Relaxed structures from a DFT study of CHNH adsorbed on Al-terminated Al3Ti(110)

They can include metastable forms and reference structures, such as a clean host or a free molecule. Learned potentials proposed many of the starting structures, and made any amorphous part.

A slab (Al66CH2NTi18), relaxed in rev-vdW-DF2 with the first 48 atoms held:
88
Lattice="10.842 0 0 -2.7105 12.9145 0 0 0 25" pbc="T T F"
Al 1.355 2.152 6
Al 4.066 2.152 6
Al 6.776 2.152 6
Al 9.487 2.152 6
Al -1.355 6.457 6
Al 1.355 6.457 6
Al 4.066 6.457 6
Al 6.776 6.457 6
Al -1.355 10.762 6
Al 1.355 10.762 6
Al 4.066 10.762 6
Al 6.776 10.762 6
Al 0 0 7.355
Ti 2.711 0 7.355
Al 5.421 0 7.355
Ti 8.132 0 7.355
Ti 0 4.305 7.355
Al 2.71 4.305 7.355
Ti 5.421 4.305 7.355
Al 8.132 4.305 7.355
Al 0 8.61 7.355
Ti 2.711 8.61 7.355
Al 5.421 8.61 7.355
Ti 8.131 8.61 7.355
Al 1.355 2.152 8.71
Al 4.066 2.152 8.71
Al 6.776 2.152 8.71
Al 9.487 2.152 8.71
Al -1.355 6.457 8.71
Al 1.355 6.457 8.71
Al 4.066 6.457 8.71
Al 6.776 6.457 8.71
Al -1.355 10.762 8.71
Al 1.355 10.762 8.71
Al 4.066 10.762 8.71
Al 6.776 10.762 8.71
Ti 0 0 10.066
Al 2.711 0 10.066
Ti 5.421 0 10.066
Al 8.132 0 10.066
Al 0 4.305 10.066
Ti 2.71 4.305 10.066
Al 5.421 4.305 10.066
Ti 8.132 4.305 10.066
Ti 0 8.61 10.066
Al 2.711 8.61 10.066
Ti 5.421 8.61 10.066
Al 8.131 8.61 10.066
Al 4.057 2.134 11.436
Al 6.773 2.155 11.39
Al 9.483 2.153 11.38
Al 1.355 6.46 11.401
Al 4.064 6.457 11.403
Al 6.773 6.462 11.405
Al 9.482 6.465 11.401
Al -1.351 10.765 11.413
Al 1.353 10.756 11.406
Al 4.065 10.761 11.406
Al 6.786 10.763 11.409
Al 1.359 2.147 11.458
Ti -0.035 4.32 12.756
Ti 5.429 4.308 12.772
Ti 2.717 8.59 12.778
Ti 8.132 8.61 12.781
Ti 5.437 12.901 12.775
Al 2.702 4.264 12.93
Al 8.115 4.319 12.944
Al 0.003 8.577 12.937
Al 2.751 12.866 12.866
Al 8.127 12.9 12.909
Ti 2.725 0.029 12.95
Al 5.426 8.588 12.964
Al 6.814 2.131 14.03
Al 9.404 2.156 14.018
Al 1.386 10.683 14.05
Al 4.222 2.286 14.109
Al 1.348 6.437 14.056
Al 4.063 6.439 14.056
Al 6.772 6.446 14.059
Al 9.478 6.45 14.058
Al -1.347 10.712 14.06
Al 4.078 10.732 14.065
Al 6.786 10.742 14.064
Al 1.135 2.406 14.189
C 1.976 0.907 15.096
N 3.354 0.906 15.058
H 3.84 0.182 15.603
H 1.498 0.201 15.787

A slab (Al66CH2NTi18), relaxed in rev-vdW-DF2 with the first 48 atoms held:
88
Lattice="10.842 0 0 -2.7105 12.9145 0 0 0 25" pbc="T T F"
Al 1.355 2.152 6
Al 4.066 2.152 6
Al 6.776 2.152 6
Al 9.487 2.152 6
Al -1.355 6.457 6
Al 1.355 6.457 6
Al 4.066 6.457 6
Al 6.776 6.457 6
Al -1.355 10.762 6
Al 1.355 10.762 6
Al 4.066 10.762 6
Al 6.776 10.762 6
Al 0 0 7.355
Ti 2.711 0 7.355
Al 5.421 0 7.355
Ti 8.132 0 7.355
Ti 0 4.305 7.355
Al 2.71 4.305 7.355
Ti 5.421 4.305 7.355
Al 8.132 4.305 7.355
Al 0 8.61 7.355
Ti 2.711 8.61 7.355
Al 5.421 8.61 7.355
Ti 8.131 8.61 7.355
Al 1.355 2.152 8.71
Al 4.066 2.152 8.71
Al 6.776 2.152 8.71
Al 9.487 2.152 8.71
Al -1.355 6.457 8.71
Al 1.355 6.457 8.71
Al 4.066 6.457 8.71
Al 6.776 6.457 8.71
Al -1.355 10.762 8.71
Al 1.355 10.762 8.71
Al 4.066 10.762 8.71
Al 6.776 10.762 8.71
Ti 0 0 10.066
Al 2.711 0 10.066
Ti 5.421 0 10.066
Al 8.132 0 10.066
Al 0 4.305 10.066
Ti 2.71 4.305 10.066
Al 5.421 4.305 10.066
Ti 8.132 4.305 10.066
Ti 0 8.61 10.066
Al 2.711 8.61 10.066
Ti 5.421 8.61 10.066
Al 8.131 8.61 10.066
Al 1.369 2.163 11.433
Al 4.053 2.162 11.435
Al 6.771 2.15 11.411
Al 9.492 2.151 11.412
Al 1.348 6.459 11.398
Al 4.072 6.46 11.397
Al 6.777 6.457 11.402
Al 9.485 6.458 11.401
Al -1.358 10.75 11.404
Al 1.358 10.747 11.404
Al 4.062 10.758 11.415
Al 6.778 10.76 11.414
Ti -0.02 4.314 12.758
Ti 5.439 4.316 12.756
Al 2.711 4.352 12.815
Ti 2.713 8.566 12.789
Ti 8.126 8.591 12.774
Ti 5.421 12.892 12.783
Ti 2.71 0.046 12.922
Al -0.004 8.559 12.936
Al 2.736 12.856 12.944
Al 8.104 12.854 12.941
Al 8.13 4.295 12.958
Al 5.422 8.585 12.967
Al -1.369 10.668 14.047
Al 1.37 10.666 14.048
Al 6.809 2.125 14.063
Al 9.453 2.125 14.062
Al 1.237 2.298 14.114
Al 4.185 2.298 14.116
Al 1.344 6.421 14.067
Al 4.079 6.423 14.061
Al 6.778 6.439 14.052
Al 9.478 6.436 14.056
Al 4.066 10.723 14.075
Al 6.771 10.723 14.074
C 2.711 0.804 14.885
N 2.71 2.166 15.388
H 2.71 0.055 15.689
H 2.71 2.299 16.404

A slab (Al66CH2NTi18), relaxed in rev-vdW-DF2 with the first 48 atoms held:
88
Lattice="10.842 0 0 -2.7105 12.9145 0 0 0 25" pbc="T T F"
Al 1.355 2.152 6
Al 4.066 2.152 6
Al 6.776 2.152 6
Al 9.487 2.152 6
Al -1.355 6.457 6
Al 1.355 6.457 6
Al 4.066 6.457 6
Al 6.776 6.457 6
Al -1.355 10.762 6
Al 1.355 10.762 6
Al 4.066 10.762 6
Al 6.776 10.762 6
Al 0 0 7.355
Ti 2.711 0 7.355
Al 5.421 0 7.355
Ti 8.132 0 7.355
Ti 0 4.305 7.355
Al 2.71 4.305 7.355
Ti 5.421 4.305 7.355
Al 8.132 4.305 7.355
Al 0 8.61 7.355
Ti 2.711 8.61 7.355
Al 5.421 8.61 7.355
Ti 8.131 8.61 7.355
Al 1.355 2.152 8.71
Al 4.066 2.152 8.71
Al 6.776 2.152 8.71
Al 9.487 2.152 8.71
Al -1.355 6.457 8.71
Al 1.355 6.457 8.71
Al 4.066 6.457 8.71
Al 6.776 6.457 8.71
Al -1.355 10.762 8.71
Al 1.355 10.762 8.71
Al 4.066 10.762 8.71
Al 6.776 10.762 8.71
Ti 0 0 10.066
Al 2.711 0 10.066
Ti 5.421 0 10.066
Al 8.132 0 10.066
Al 0 4.305 10.066
Ti 2.71 4.305 10.066
Al 5.421 4.305 10.066
Ti 8.132 4.305 10.066
Ti 0 8.61 10.066
Al 2.711 8.61 10.066
Ti 5.421 8.61 10.066
Al 8.131 8.61 10.066
Al 1.356 2.155 11.39
Al 4.067 2.153 11.395
Al 6.777 2.159 11.409
Al 9.484 2.157 11.428
Al -1.356 6.454 11.406
Al 1.353 6.461 11.406
Al 4.068 6.462 11.405
Al 6.776 6.456 11.405
Al -1.354 10.759 11.408
Al 1.353 10.76 11.408
Al 4.066 10.765 11.409
Al 6.775 10.763 11.407
Ti 0.015 4.313 12.762
Ti 5.405 4.313 12.759
Ti 2.709 8.614 12.785
Ti 8.131 8.598 12.788
Ti 0.002 12.911 12.769
Ti 5.42 12.911 12.753
Al 8.129 4.25 12.922
Al 2.708 4.325 12.944
Al 0 0.011 12.982
Al 5.423 0.011 12.984
Al 0 8.608 12.966
Al 5.42 8.612 12.969
Al 1.389 2.168 14.028
Al 4.032 2.173 14.031
Al 6.771 6.437 14.055
Al 9.489 6.436 14.056
Al 1.353 6.453 14.059
Al 4.065 6.455 14.057
Al -1.357 10.76 14.062
Al 1.353 10.762 14.062
Al 4.071 10.773 14.061
Al 6.774 10.769 14.059
Al 6.676 2.19 14.15
Al 9.588 2.18 14.176
N 7.404 2.202 15.97
C 8.71 2.191 16
H 6.892 2.272 16.859
H 9.188 2.24 16.995

A slab (Al66CH2NTi18), relaxed in rev-vdW-DF2 with the first 48 atoms held:
88
Lattice="10.842 0 0 -2.7105 12.9145 0 0 0 25" pbc="T T F"
Al 1.355 2.152 6
Al 4.066 2.152 6
Al 6.776 2.152 6
Al 9.487 2.152 6
Al -1.355 6.457 6
Al 1.355 6.457 6
Al 4.066 6.457 6
Al 6.776 6.457 6
Al -1.355 10.762 6
Al 1.355 10.762 6
Al 4.066 10.762 6
Al 6.776 10.762 6
Al 0 0 7.355
Ti 2.711 0 7.355
Al 5.421 0 7.355
Ti 8.132 0 7.355
Ti 0 4.305 7.355
Al 2.71 4.305 7.355
Ti 5.421 4.305 7.355
Al 8.132 4.305 7.355
Al 0 8.61 7.355
Ti 2.711 8.61 7.355
Al 5.421 8.61 7.355
Ti 8.131 8.61 7.355
Al 1.355 2.152 8.71
Al 4.066 2.152 8.71
Al 6.776 2.152 8.71
Al 9.487 2.152 8.71
Al -1.355 6.457 8.71
Al 1.355 6.457 8.71
Al 4.066 6.457 8.71
Al 6.776 6.457 8.71
Al -1.355 10.762 8.71
Al 1.355 10.762 8.71
Al 4.066 10.762 8.71
Al 6.776 10.762 8.71
Ti 0 0 10.066
Al 2.711 0 10.066
Ti 5.421 0 10.066
Al 8.132 0 10.066
Al 0 4.305 10.066
Ti 2.71 4.305 10.066
Al 5.421 4.305 10.066
Ti 8.132 4.305 10.066
Ti 0 8.61 10.066
Al 2.711 8.61 10.066
Ti 5.421 8.61 10.066
Al 8.131 8.61 10.066
Al 4.074 2.157 11.362
Al 6.783 2.154 11.412
Al 9.504 2.151 11.398
Al -1.351 6.465 11.412
Al 1.351 6.461 11.41
Al 4.062 6.452 11.405
Al 6.781 6.466 11.408
Al -1.341 10.775 11.443
Al 1.353 10.764 11.382
Al 4.059 10.762 11.408
Al 6.774 10.76 11.387
Al 1.377 2.131 11.456
Ti 8.134 -0.001 12.746
Ti 0.021 4.285 12.813
Ti 5.457 4.334 12.772
Ti 2.708 8.623 12.79
Ti 8.129 8.636 12.797
Al 8.101 12.884 12.795
Al 5.475 0.029 12.906
Ti 0.059 12.889 12.871
Al 2.727 4.25 13.034
Al 8.165 4.323 12.986
Al 5.415 8.607 12.961
Al 0 8.669 13.001
Al 4.231 2.224 13.944
Al 9.51 2.12 14.043
Al 1.431 10.81 14.004
Al 6.704 10.778 14.039
Al 6.856 2.152 14.07
Al -1.333 6.466 14.065
Al 1.37 6.452 14.058
Al 4.071 6.464 14.056
Al 6.799 6.478 14.064
Al 4.076 10.787 14.061
Al 1.349 1.949 14.164
Al -1.513 10.748 14.155
C -0.257 12.012 15.031
N 2.341 0.521 15.093
H 3.064 0.896 15.726
H 0.325 11.623 15.895

A slab (Al66CH2NTi18), relaxed in rev-vdW-DF2 with the first 48 atoms held:
88
Lattice="10.842 0 0 -2.7105 12.9145 0 0 0 25" pbc="T T F"
Al 1.355 2.152 6
Al 4.066 2.152 6
Al 6.776 2.152 6
Al 9.487 2.152 6
Al -1.355 6.457 6
Al 1.355 6.457 6
Al 4.066 6.457 6
Al 6.776 6.457 6
Al -1.355 10.762 6
Al 1.355 10.762 6
Al 4.066 10.762 6
Al 6.776 10.762 6
Al 0 0 7.355
Ti 2.711 0 7.355
Al 5.421 0 7.355
Ti 8.132 0 7.355
Ti 0 4.305 7.355
Al 2.71 4.305 7.355
Ti 5.421 4.305 7.355
Al 8.132 4.305 7.355
Al 0 8.61 7.355
Ti 2.711 8.61 7.355
Al 5.421 8.61 7.355
Ti 8.131 8.61 7.355
Al 1.355 2.152 8.71
Al 4.066 2.152 8.71
Al 6.776 2.152 8.71
Al 9.487 2.152 8.71
Al -1.355 6.457 8.71
Al 1.355 6.457 8.71
Al 4.066 6.457 8.71
Al 6.776 6.457 8.71
Al -1.355 10.762 8.71
Al 1.355 10.762 8.71
Al 4.066 10.762 8.71
Al 6.776 10.762 8.71
Ti 0 0 10.066
Al 2.711 0 10.066
Ti 5.421 0 10.066
Al 8.132 0 10.066
Al 0 4.305 10.066
Ti 2.71 4.305 10.066
Al 5.421 4.305 10.066
Ti 8.132 4.305 10.066
Ti 0 8.61 10.066
Al 2.711 8.61 10.066
Ti 5.421 8.61 10.066
Al 8.131 8.61 10.066
Al 4.075 2.147 11.413
Al 6.79 2.138 11.385
Al 1.353 2.153 11.4
Al -1.34 6.461 11.397
Al 1.365 6.465 11.405
Al 4.071 6.452 11.406
Al 6.781 6.456 11.403
Al -1.347 10.747 11.405
Al 1.362 10.765 11.413
Al 4.077 10.752 11.417
Al 6.79 10.764 11.43
Al 9.473 2.193 11.466
Al 0.022 0.003 12.843
Ti 0.046 4.317 12.78
Ti 5.457 4.289 12.78
Al 8.146 4.366 12.826
Ti 2.71 8.604 12.787
Ti 8.144 8.567 12.782
Ti -0.012 12.912 12.796
Al 2.764 4.345 12.931
Al 5.411 8.527 12.912
Al 2.696 12.854 12.932
Ti 5.426 12.899 12.914
Al 0.008 8.602 12.974
Al 1.484 2.217 14.03
Al 6.794 2.204 13.991
Al 4.121 2.131 14.061
Al -1.323 6.438 14.06
Al 4.087 6.443 14.077
Al 6.791 6.433 14.074
Al 1.387 6.463 14.059
Al 6.759 10.537 14.071
Al 1.338 10.736 14.078
Al 4.059 10.702 14.073
Al -1.38 10.769 14.055
Al 9.669 2.64 14.354
N 9.543 0.596 14.455
C 8.291 1.223 14.91
H 9.994 0.068 15.212
H 7.977 0.847 15.893
